Relaxed structures: NaLiZnTe2

In NaLiZnTe2, a fraction x of the Zn atoms was replaced by Mg. Every composition used one cell of 10 atoms with 2 of these sites, and the atoms and the lattice relaxed.

NaLiZnTe2 (P3m1), relaxed in PBE0:
{"group": "P3m1", "cell": {"a": 4.467, "c": 7.64}, "sites": [["Li", "1b", "1/3", "2/3", 0.6675], ["Na", "1a", 0, 0, 0.0014], ["Te", "1b", "1/3", "2/3", 0.2935], ["Te", "1c", "2/3", "1/3", 0.768], ["Zn", "1c", "2/3", "1/3", 0.4234]]}

Na2Li2MgZnTe4 (Cm), relaxed in PBEsol:
{"group": "Cm", "cell": {"a": 17.005, "b": 4.495, "c": 7.811, "beta": 117.23}, "sites": [["Li", "2a", 0.1638, 0.5, 0.3313], ["Li", "2a", 0.1653, 0, 0.8298], ["Mg", "2a", 0.2945, 0.5, 0.128], ["Na", "2a", 0.4985, 0, 0.5043], ["Na", "2a", 0.4988, 0.5, 0.9947], ["Te", "2a", 0.1132, 0, 0.4467], ["Te", "2a", 0.1137, 0.5, 0.9469], ["Te", "2a", 0.3538, 0.5, 0.5333], ["Te", "2a", 0.3588, 0, 0.0114], ["Zn", "2a", 0.2859, 0, 0.6198]]}

Na2Li2MgZnTe4 (Cm), relaxed in r2SCAN:
{"group": "Cm", "cell": {"a": 17.159, "b": 4.534, "c": 7.871, "beta": 117.21}, "sites": [["Li", "2a", 0.1634, 0.5, 0.3309], ["Li", "2a", 0.1641, 0, 0.8292], ["Mg", "2a", 0.2939, 0.5, 0.127], ["Na", "2a", 0.4986, 0.5, 0.9945], ["Na", "2a", 0.4996, 0, 0.5051], ["Te", "2a", 0.1143, 0.5, 0.9478], ["Te", "2a", 0.1147, 0, 0.448], ["Te", "2a", 0.3534, 0.5, 0.5307], ["Te", "2a", 0.3575, 0, 0.0123], ["Zn", "2a", 0.2868, 0, 0.6207]]}

Na2Li2MgZnTe4 (Cm), relaxed in PBE0:
{"group": "Cm", "cell": {"a": 17.2, "b": 4.531, "c": 7.869, "beta": 117.12}, "sites": [["Li", "2a", 0.3362, 0.5, 0.1708], ["Li", "2a", 0.3369, 0, 0.6697], ["Mg", "2a", 0.2065, 0, 0.8733], ["Na", "2a", 0.0008, 0, 0.0043], ["Na", "2a", 0.4994, 0, 0.4944], ["Te", "2a", 0.1433, 0.5, 0.9878], ["Te", "2a", 0.1472, 0, 0.4707], ["Te", "2a", 0.3851, 0.5, 0.5517], ["Te", "2a", 0.3855, 0, 0.0519], ["Zn", "2a", 0.213, 0.5, 0.3793]]}

NaLiMgTe2 (Cm), relaxed in HSE06:
{"group": "Cm", "cell": {"a": 7.971, "b": 4.603, "c": 7.678, "beta": 90.0}, "sites": [["Li", "2a", 0.1667, 0.5, 0.6791], ["Mg", "2a", 0.3333, 0, 0.4154], ["Na", "2a", 0.5, 0.5, 0.9991], ["Te", "2a", 0.1667, 0.5, 0.2871], ["Te", "2a", 0.3333, 0, 0.7732]]}

NaLiMgTe2 (Cm), relaxed in PBEsol:
{"group": "Cm", "cell": {"a": 7.932, "b": 4.582, "c": 7.573, "beta": 90.02}, "sites": [["Li", "2a", 0.1667, 0.5, 0.3216], ["Mg", "2a", 0.3334, 0, 0.5854], ["Na", "2a", 0.4998, 0.5, 0.9982], ["Te", "2a", 0.1668, 0.5, 0.7176], ["Te", "2a", 0.3333, 0, 0.2234]]}

NaLiMgTe2 (Cm), relaxed in r2SCAN:
{"group": "Cm", "cell": {"a": 7.985, "b": 4.611, "c": 7.657, "beta": 90.0}, "sites": [["Li", "2a", 0.1667, 0.5, 0.6796], ["Mg", "2a", 0.3333, 0, 0.4145], ["Na", "2a", 0.5, 0.5, 0.0006], ["Te", "2a", 0.1667, 0.5, 0.2853], ["Te", "2a", 0.3333, 0, 0.7738]]}
